Relaxed point defects in GeSiSe3 (C2/m)

Each is one defect in a periodic cell, named by the atoms that it adds and removes. Nearby atoms may have rearranged, and its site needn't be the most stable one. Unless it was free, the lattice is the bulk crystal's, which may come from another functional.

One Se vacancy (Ge10Se29Si10), loosely relaxed in r2SCAN+rVV10:
49
Lattice="5.9716 -9.0673 -0.0225 5.9716 9.0673 -0.0225 -0.1755 0 11.6443" pbc="T T T"
Ge 7.119 -1.879 1.135
Ge 7.059 1.967 1.233
Se 9.693 -1.898 1.299
Se 9.626 1.846 1.3
Ge 7.142 -5.581 1.358
Se 3.598 -3.307 1.406
Se 3.705 3.29 1.414
Ge 7.043 5.56 1.481
Ge 2.068 -0.029 1.837
Se 6.517 0.008 2.817
Se 6.907 -3.62 3.055
Se 6.916 3.632 3.207
Se 6.928 -7.26 3.297
Si 10.558 1.786 3.336
Si 4.616 -3.581 3.407
Si 10.544 -1.788 3.366
Si 4.188 0.003 3.365
Se 6.919 7.269 3.372
Si 4.607 3.579 3.468
Se 4.14 -5.44 4.715
Se 9.903 0.011 4.669
Se 4.069 5.448 4.742
Se 4.253 -1.832 4.862
Se 4.208 1.814 4.892
Se 7.588 -5.433 6.83
Se 7.665 -1.834 6.84
Se 1.627 0.013 6.814
Se 7.719 1.806 6.82
Se 7.65 5.446 6.79
Si 7.186 -3.628 8.229
Si 1.181 -1.814 8.184
Si 7.203 -0.004 8.184
Si 1.2 1.809 8.231
Si 7.19 3.628 8.159
Se 4.876 0 8.301
Se 4.869 3.612 8.342
Se 4.848 7.25 8.425
Se 4.877 -7.246 8.528
Se 4.876 -3.594 8.507
Ge 4.694 1.781 10.121
Se 2.072 -1.803 10.23
Ge 4.579 -1.702 10.207
Se 2.197 1.779 10.237
Se 8.039 3.664 10.228
Ge 4.694 5.385 10.21
Se 8.142 -3.671 10.252
Se 8.066 0 10.254
Ge 10.617 -0.044 10.29
Ge 4.591 -5.411 10.352

One Se vacancy (Ge10Se29Si10, charge -2), loosely relaxed in r2SCAN+rVV10:
49
Lattice="5.9716 -9.0673 -0.0225 5.9716 9.0673 -0.0225 -0.1755 0 11.6443" pbc="T T T"
Ge 1.261 -0.016 0.986
Ge 7.281 -5.327 1.099
Se 9.526 1.806 1.346
Ge 7.162 5.336 1.321
Se 3.717 -3.638 1.407
Se 9.556 -1.803 1.368
Se 3.777 0.005 1.397
Se 3.845 3.652 1.404
Ge 7.042 -1.771 1.457
Ge 7.019 1.852 1.498
Se 6.894 -7.217 2.842
Se 6.886 7.265 2.98
Se 6.915 -3.601 3.227
Si 10.588 -1.804 3.348
Se 6.863 0.024 3.322
Si 10.608 1.837 3.297
Se 6.938 3.638 3.345
Si 4.626 -3.628 3.451
Si 4.551 0.016 3.497
Si 4.629 3.658 3.495
Se 10.271 0.035 4.737
Se 4.204 -5.484 4.781
Se 4.022 -1.824 4.818
Se 4.023 1.845 4.838
Se 4.15 5.5 4.814
Se 7.562 1.741 6.841
Se 7.516 -1.807 6.861
Se 7.683 5.295 6.879
Se 7.676 -5.384 6.959
Si 1.426 -1.582 8.018
Si 6.974 -0.018 8.177
Si 1.367 1.577 8.168
Si 7.188 3.571 8.212
Si 7.176 -3.624 8.261
Se 4.948 7.278 8.28
Se 4.92 -7.278 8.399
Se 4.628 0.001 8.39
Se 4.876 3.584 8.515
Se 4.869 -3.642 8.569
Ge 10.493 -0.062 10.059
Ge 4.759 5.564 10.14
Se 7.921 0.003 10.192
Ge 4.669 -5.568 10.254
Se 8.203 -3.532 10.263
Se 2.037 -1.904 10.288
Ge 4.521 -1.759 10.326
Ge 4.572 1.755 10.342
Se 8.124 3.574 10.262
Se 2.053 1.925 10.421

One Se vacancy (Ge10Se29Si10, charge -3, atomic moments summing to 0.5 μB), loosely relaxed in r2SCAN+rVV10:
49
Lattice="5.9716 -9.0673 -0.0225 5.9716 9.0673 -0.0225 -0.1755 0 11.6443" pbc="T T T"
Ge 7.206 -5.287 1.278
Se 3.705 -3.607 1.428
Se 9.526 -1.8 1.391
Se 3.974 0.002 1.383
Se 9.491 1.792 1.364
Se 3.804 3.636 1.446
Ge 7.123 5.29 1.414
Ge 7.021 -1.733 1.576
Ge 6.992 1.788 1.622
Se 6.893 -7.31 2.699
Se 6.892 7.295 2.851
Si 4.717 -7.238 3.288
Se 6.901 -3.601 3.312
Si 10.667 -1.824 3.325
Se 6.912 3.607 3.422
Si 4.607 -3.625 3.475
Si 4.645 0.005 3.467
Se 6.976 0.005 3.476
Si 4.603 3.645 3.532
Se 10.359 0.025 4.723
Se 4.167 -5.507 4.766
Se 4.021 -1.811 4.814
Se 4.026 1.805 4.835
Se 4.092 5.506 4.819
Se 7.693 5.294 6.847
Se 7.518 -1.788 6.871
Se 7.555 1.722 6.85
Se 7.663 -5.403 6.95
Si 1.367 -1.564 7.934
Si 6.844 -0.017 8.172
Si 1.315 1.566 8.156
Si 7.237 3.576 8.206
Si 7.22 -3.62 8.261
Se 4.519 -0.002 8.33
Se 4.962 7.279 8.353
Se 4.917 -7.272 8.504
Se 4.937 -3.648 8.643
Se 4.953 3.583 8.601
Se 2.049 -1.919 10.226
Ge 10.499 -0.064 10.16
Ge 4.783 5.553 10.228
Se 8.243 -3.525 10.264
Ge 4.631 -1.675 10.338
Se 7.476 0.05 10.284
Se 8.158 3.592 10.264
Ge 4.69 -5.549 10.368
Ge 4.745 1.64 10.377
Se 2.065 1.953 10.397
Ge 1.041 -0.027 11.601

One Se vacancy (Ge10Se29Si10, charge -1, atomic moments summing to 0.6 μB), relaxed in r2SCAN+rVV10:
49
Lattice="5.9716 -9.0673 -0.0225 5.9716 9.0673 -0.0225 -0.1755 0 11.6443" pbc="T T T"
Ge 1.236 -0.014 1.188
Ge 7.226 -5.354 1.252
Se 3.677 -3.627 1.39
Se 9.595 -1.798 1.382
Ge 7.083 -1.747 1.425
Se 3.766 -0.004 1.407
Se 9.552 1.794 1.367
Se 3.789 3.63 1.404
Ge 7.126 5.358 1.393
Ge 7.045 1.849 1.494
Se 6.904 -7.234 3.004
Se 6.895 7.264 3.096
Se 6.896 -3.599 3.195
Se 6.89 0.015 3.302
Si 10.588 1.824 3.344
Se 6.924 3.641 3.338
Si 4.596 -3.613 3.43
Si 10.577 -1.804 3.387
Si 4.576 0.008 3.49
Si 4.605 3.632 3.488
Se 4.178 -5.454 4.783
Se 4.065 -1.821 4.828
Se 10.202 0.027 4.771
Se 4.123 5.469 4.817
Se 4.064 1.821 4.851
Se 7.589 -1.84 6.814
Se 7.621 1.809 6.811
Se 7.678 -5.513 6.907
Se 7.651 5.474 6.866
Si 1.309 -1.54 8.141
Si 7.037 -0.01 8.109
Si 7.203 -3.684 8.205
Si 1.292 1.534 8.195
Si 7.209 3.656 8.182
Se 4.69 -0.007 8.282
Se 4.909 7.3 8.326
Se 4.903 -7.306 8.398
Se 4.894 -3.67 8.464
Se 4.899 3.63 8.459
Ge 10.441 -0.036 10.127
Ge 4.682 -5.521 10.229
Se 8.174 -3.572 10.234
Ge 4.594 -1.76 10.192
Se 7.888 0.016 10.172
Ge 4.617 1.734 10.224
Se 8.14 3.603 10.227
Ge 4.724 5.521 10.172
Se 2.096 -1.88 10.265
Se 2.101 1.864 10.322

One Se vacancy (Ge10Se29Si10, charge +2), relaxed in r2SCAN+rVV10:
49
Lattice="5.9716 -9.0673 -0.0225 5.9716 9.0673 -0.0225 -0.1755 0 11.6443" pbc="T T T"
Ge 0.82 0.008 0.383
Ge 7.284 -5.256 1.338
Se 9.556 -1.859 1.268
Se 9.545 1.875 1.265
Se 3.86 -3.345 1.421
Ge 7.063 -2.015 1.372
Ge 7.052 2.061 1.371
Se 3.861 3.367 1.419
Ge 7.281 5.302 1.356
Se 6.884 -7.335 2.686
Se 6.894 7.37 2.714
Se 6.89 0.025 3.048
Si 10.632 -1.802 3.246
Si 10.627 1.83 3.24
Se 7.045 -3.593 3.394
Se 7.039 3.619 3.406
Si 4.753 -3.636 3.461
Si 4.747 3.66 3.465
Si 4.922 0.015 4.042
Se 10.168 0.015 4.615
Se 4.233 -5.479 4.741
Se 4.22 5.505 4.74
Se 4.048 -1.851 4.886
Se 3.995 1.866 4.865
Se 7.637 -1.838 6.823
Se 7.634 1.798 6.802
Se 7.589 -5.467 6.882
Se 1.651 -0.013 6.939
Se 7.585 5.435 6.891
Si 7.159 -3.624 8.237
Si 7.156 -0.016 8.169
Si 7.156 3.578 8.222
Si 1.109 -1.827 8.27
Si 1.107 1.8 8.271
Se 4.78 -7.238 8.431
Se 4.84 -0.022 8.372
Se 4.784 7.197 8.432
Se 4.844 3.576 8.542
Se 4.849 -3.611 8.563
Ge 10.494 -0.021 10.08
Se 8.088 -3.639 10.27
Ge 4.618 -1.733 10.29
Se 8.033 -0.016 10.257
Ge 4.632 1.701 10.271
Se 8.071 3.62 10.262
Ge 4.612 -5.472 10.372
Se 2.021 -1.876 10.366
Se 2.03 1.851 10.365
Ge 4.624 5.424 10.367

One Se vacancy (Ge10Se29Si10, charge +1, atomic moments summing to 0.7 μB), relaxed in r2SCAN+rVV10:
49
Lattice="5.9716 -9.0673 -0.0225 5.9716 9.0673 -0.0225 -0.1755 0 11.6443" pbc="T T T"
Ge 7.151 -1.859 1.1
Ge 7.033 2.006 1.248
Ge 7.18 -5.622 1.328
Se 9.721 -1.903 1.272
Se 9.605 1.868 1.266
Se 3.572 -3.294 1.393
Se 3.741 3.259 1.399
Ge 7.021 5.552 1.539
Ge 2.075 -0.085 1.852
Se 6.516 0.017 2.783
Se 6.91 -3.636 2.975
Se 6.92 3.624 3.248
Se 6.93 -7.275 3.264
Si 10.558 1.784 3.301
Si 4.629 -3.576 3.378
Si 10.54 -1.785 3.361
Si 4.195 -0.012 3.364
Se 6.917 7.261 3.418
Si 4.605 3.568 3.474
Se 9.878 0.021 4.639
Se 4.166 -5.437 4.683
Se 4.044 5.445 4.724
Se 4.298 -1.843 4.859
Se 4.207 1.795 4.89
Se 7.592 -5.449 6.833
Se 1.561 0.012 6.777
Se 7.728 1.837 6.818
Se 7.61 5.458 6.767
Se 7.697 -1.836 6.857
Si 1.113 -1.806 8.136
Si 7.171 3.649 8.149
Si 7.212 -3.638 8.235
Si 7.212 0.013 8.168
Si 1.158 1.795 8.209
Se 4.889 -0.006 8.274
Se 4.86 3.6 8.386
Se 4.907 -3.586 8.54
Se 4.812 7.25 8.498
Se 4.855 -7.218 8.582
Ge 4.719 1.737 10.137
Se 2.103 -1.792 10.194
Ge 4.67 -1.681 10.21
Se 2.182 1.589 10.223
Se 8.052 3.882 10.23
Se 8.139 -3.762 10.278
Se 8.023 0.087 10.268
Ge 4.696 5.37 10.281
Ge 4.631 -5.378 10.414
Ge 10.569 -0.01 10.373

One Se vacancy (Ge10Se29Si10), relaxed in HSE06:
49
Lattice="5.9716 -9.0673 -0.0225 5.9716 9.0673 -0.0225 -0.1755 0 11.6443" pbc="T T T"
Ge 7.113 -1.874 1.09
Ge 7.045 1.963 1.18
Ge 7.146 -5.583 1.328
Se 9.682 -1.906 1.27
Se 9.618 1.855 1.262
Se 3.605 -3.292 1.371
Se 3.7 3.263 1.391
Ge 7.056 5.567 1.434
Ge 2.081 -0.03 1.815
Se 6.51 0.014 2.767
Se 6.9 -3.613 2.992
Se 6.907 3.631 3.145
Se 6.929 -7.262 3.24
Si 10.565 -1.788 3.315
Si 4.207 0.006 3.339
Si 10.574 1.791 3.278
Se 6.922 7.267 3.32
Si 4.625 -3.57 3.361
Si 4.616 3.574 3.426
Se 4.154 -5.437 4.641
Se 9.925 0.013 4.598
Se 4.083 5.449 4.675
Se 4.274 -1.829 4.811
Se 4.224 1.815 4.845
Se 7.651 5.439 6.849
Se 7.576 -5.431 6.895
Se 7.662 -1.841 6.904
Se 1.6 0.02 6.882
Se 7.703 1.808 6.878
Si 1.169 -1.819 8.223
Si 7.179 -0.005 8.22
Si 7.184 3.629 8.208
Si 7.172 -3.631 8.285
Se 4.869 -0.003 8.323
Si 1.185 1.815 8.284
Se 4.879 3.614 8.399
Se 4.852 7.233 8.488
Se 4.873 -7.243 8.594
Se 4.878 -3.594 8.567
Ge 4.687 1.772 10.145
Ge 4.58 -1.696 10.233
Se 8.152 -3.68 10.29
Se 2.08 -1.795 10.254
Ge 10.597 -0.05 10.342
Se 8.052 0.008 10.281
Se 2.198 1.773 10.27
Se 8.043 3.666 10.267
Ge 4.699 5.383 10.263
Ge 4.59 -5.412 10.398

One Se vacancy (Ge10Se29Si10, charge +2), relaxed in HSE06:
49
Lattice="5.9716 -9.0673 -0.0225 5.9716 9.0673 -0.0225 -0.1755 0 11.6443" pbc="T T T"
Ge 0.812 0.004 0.329
Se 9.541 -1.861 1.236
Se 9.526 1.876 1.235
Ge 7.289 -5.264 1.301
Ge 7.053 -2.043 1.325
Ge 7.039 2.081 1.327
Ge 7.295 5.31 1.315
Se 3.875 -3.338 1.39
Se 3.867 3.358 1.384
Se 6.872 -7.328 2.638
Se 6.885 7.361 2.664
Se 6.878 0.022 2.966
Si 10.637 -1.807 3.198
Si 10.629 1.832 3.191
Se 7.049 -3.588 3.348
Si 4.768 -3.63 3.424
Se 7.04 3.614 3.355
Si 4.759 3.658 3.419
Si 4.942 0.012 3.997
Se 10.184 0.013 4.556
Se 4.233 -5.477 4.681
Se 4.221 5.502 4.68
Se 4.049 -1.844 4.829
Se 4.004 1.86 4.797
Se 7.589 -5.464 6.948
Se 7.628 -1.841 6.872
Se 7.615 1.807 6.867
Se 7.591 5.436 6.948
Se 1.636 -0.018 7.008
Si 7.133 -0.019 8.2
Si 7.162 -3.621 8.287
Si 1.1 -1.834 8.323
Si 1.094 1.8 8.317
Si 7.158 3.591 8.281
Se 4.825 -0.02 8.408
Se 4.772 -7.23 8.46
Se 4.779 7.191 8.472
Se 4.866 -3.611 8.645
Se 4.861 3.574 8.637
Ge 10.463 -0.017 10.088
Se 8.119 -3.638 10.303
Ge 4.623 -1.714 10.335
Se 8.015 -0.015 10.277
Ge 4.622 1.677 10.324
Se 8.105 3.626 10.3
Ge 4.638 -5.49 10.418
Se 2.015 -1.869 10.407
Se 2.011 1.851 10.401
Ge 4.649 5.44 10.424

One Se vacancy (Ge10Se29Si10, charge +1, atomic moments summing to 0.7 μB), relaxed in HSE06:
49
Lattice="5.9716 -9.0673 -0.0225 5.9716 9.0673 -0.0225 -0.1755 0 11.6443" pbc="T T T"
Ge 7.151 -1.862 1.068
Se 9.723 -1.915 1.246
Se 9.604 1.866 1.229
Ge 7.032 2.006 1.195
Ge 7.179 -5.622 1.298
Se 3.573 -3.275 1.37
Se 3.734 3.242 1.375
Ge 7.028 5.579 1.509
Ge 2.085 -0.08 1.835
Se 6.507 0.027 2.735
Se 6.918 -3.631 2.932
Se 6.932 -7.276 3.223
Se 6.922 3.629 3.184
Si 4.645 -3.569 3.336
Si 10.559 -1.784 3.321
Si 4.209 -0.006 3.346
Si 10.572 1.788 3.251
Si 4.62 3.569 3.428
Se 6.922 7.27 3.393
Se 4.175 -5.434 4.62
Se 9.884 0.028 4.577
Se 4.052 5.444 4.666
Se 4.323 -1.843 4.815
Se 4.221 1.807 4.848
Se 1.513 0.009 6.813
Se 7.6 5.458 6.802
Se 7.58 -5.46 6.907
Se 7.714 -1.852 6.9
Se 7.735 1.85 6.888
Si 1.093 -1.811 8.16
Si 7.208 0.002 8.188
Si 7.151 3.666 8.194
Si 7.207 -3.638 8.285
Se 4.895 -0.009 8.277
Si 1.127 1.779 8.255
Se 4.853 3.59 8.441
Se 4.913 -3.594 8.585
Se 4.812 7.231 8.569
Se 4.839 -7.22 8.653
Se 2.13 -1.744 10.202
Ge 4.704 -1.671 10.216
Se 2.185 1.514 10.243
Ge 4.722 1.705 10.155
Se 8.147 -3.776 10.314
Se 7.994 0.076 10.288
Se 8.039 3.957 10.255
Ge 4.7 5.35 10.344
Ge 10.533 -0.017 10.434
Ge 4.609 -5.372 10.471
